Relaxed structures: P63/mmc BN(0001) on F-43m ZnTe(110)

10 cells of BN(0001) on 2 of ZnTe(110), with [1-100] along [1-10]; the film is strained by −0.7% and −2.7% in the plane and −1.1% along its normal. The learned potential PET-MAD placed the film on the substrate, for up to three pairs of terminations. DFT then relaxed up to 6 Å on each side of the interface, with the rest of the substrate held and the rest of the film rigid, and the same atoms of each slab alone.

The strained slab of P63/mmc BN(0001) alone (60 B and 60 N atoms), relaxed in r2SCAN+rVV10:
120
Lattice="4.303 0 0 0 12.1707 0 0 0 30.24" pbc="T T F"
B 0.811 0.929 6.621
N 3.683 0.927 6.589
N 1.531 2.163 6.597
B 2.963 2.16 6.628
N 1.531 11.873 6.746
B 0.812 3.382 6.79
N 3.683 3.386 6.768
B 2.963 11.876 6.769
N 1.532 4.588 7.044
B 2.964 4.587 7.048
B 0.812 10.67 7.021
N 3.684 10.668 7.015
B 0.813 5.793 7.306
N 3.684 5.789 7.323
N 1.533 9.469 7.298
B 2.964 9.465 7.284
N 1.533 7.012 7.492
B 2.964 7.014 7.464
B 0.813 8.246 7.455
N 3.684 8.248 7.482
N 0.841 0.96 10.07
B 3.715 0.963 10.101
B 1.563 2.187 10.113
N 2.993 2.19 10.084
B 1.563 11.915 10.236
N 2.993 11.913 10.222
N 0.841 3.405 10.257
B 3.714 3.404 10.267
B 3.714 10.706 10.446
B 1.563 4.611 10.482
N 2.993 4.609 10.492
N 0.841 10.708 10.454
B 1.563 9.495 10.638
N 0.842 5.822 10.682
B 3.715 5.824 10.664
B 3.714 8.274 10.748
N 2.993 9.498 10.655
B 1.563 7.047 10.758
N 2.993 7.046 10.772
N 0.842 8.274 10.763
B 0.854 0.968 13.875
N 3.73 0.968 13.875
N 1.578 2.185 13.875
B 3.006 2.185 13.875
B 0.854 3.402 13.875
N 3.73 3.402 13.875
N 1.578 4.619 13.875
B 3.006 4.62 13.875
B 0.854 5.837 13.875
N 3.73 5.836 13.875
N 1.578 7.053 13.875
B 3.006 7.054 13.875
B 0.854 8.271 13.875
N 3.73 8.27 13.875
N 1.578 9.488 13.875
B 3.006 9.488 13.875
B 0.854 10.705 13.875
N 3.73 10.705 13.875
N 1.578 11.922 13.875
B 3.006 11.922 13.875
N 0.851 0.969 17.076
B 3.727 0.969 17.076
B 1.575 2.186 17.076
N 3.003 2.186 17.076
N 0.851 3.403 17.076
B 3.727 3.403 17.076
B 1.575 4.62 17.076
N 3.003 4.62 17.076
N 0.851 5.837 17.076
B 3.727 5.837 17.076
B 1.575 7.054 17.076
N 3.003 7.054 17.076
N 0.851 8.271 17.076
B 3.727 8.271 17.076
B 1.575 9.489 17.076
N 3.003 9.488 17.076
N 0.851 10.705 17.076
B 3.727 10.706 17.076
B 1.575 11.923 17.076
N 3.003 11.923 17.076
B 0.857 0.952 20.376
N 3.732 0.953 20.377
N 1.58 2.17 20.377
B 3.008 2.17 20.376
B 0.857 3.387 20.376
N 3.732 3.387 20.377
N 1.58 4.604 20.377
B 3.008 4.604 20.376
B 0.857 5.821 20.376
N 3.732 5.821 20.377
N 1.58 7.038 20.377
B 3.008 7.038 20.376
B 0.857 8.255 20.376
N 3.732 8.255 20.377
N 1.58 9.472 20.377
B 3.008 9.472 20.376
B 0.857 10.689 20.376
N 3.732 10.689 20.377
N 1.58 11.906 20.377
B 3.008 11.906 20.376
N 0.85 0.963 23.682
B 3.725 0.963 23.683
B 1.573 2.18 23.683
N 3.001 2.18 23.682
N 0.85 3.397 23.682
B 3.725 3.397 23.683
B 1.573 4.614 23.683
N 3.001 4.614 23.682
N 0.85 5.831 23.682
B 3.725 5.831 23.683
B 1.573 7.048 23.683
N 3.001 7.048 23.682
N 0.85 8.265 23.682
B 3.725 8.265 23.683
B 1.573 9.482 23.683
N 3.001 9.482 23.682
N 0.85 10.699 23.682
B 3.725 10.699 23.683
B 1.573 11.916 23.683
N 3.001 11.916 23.682
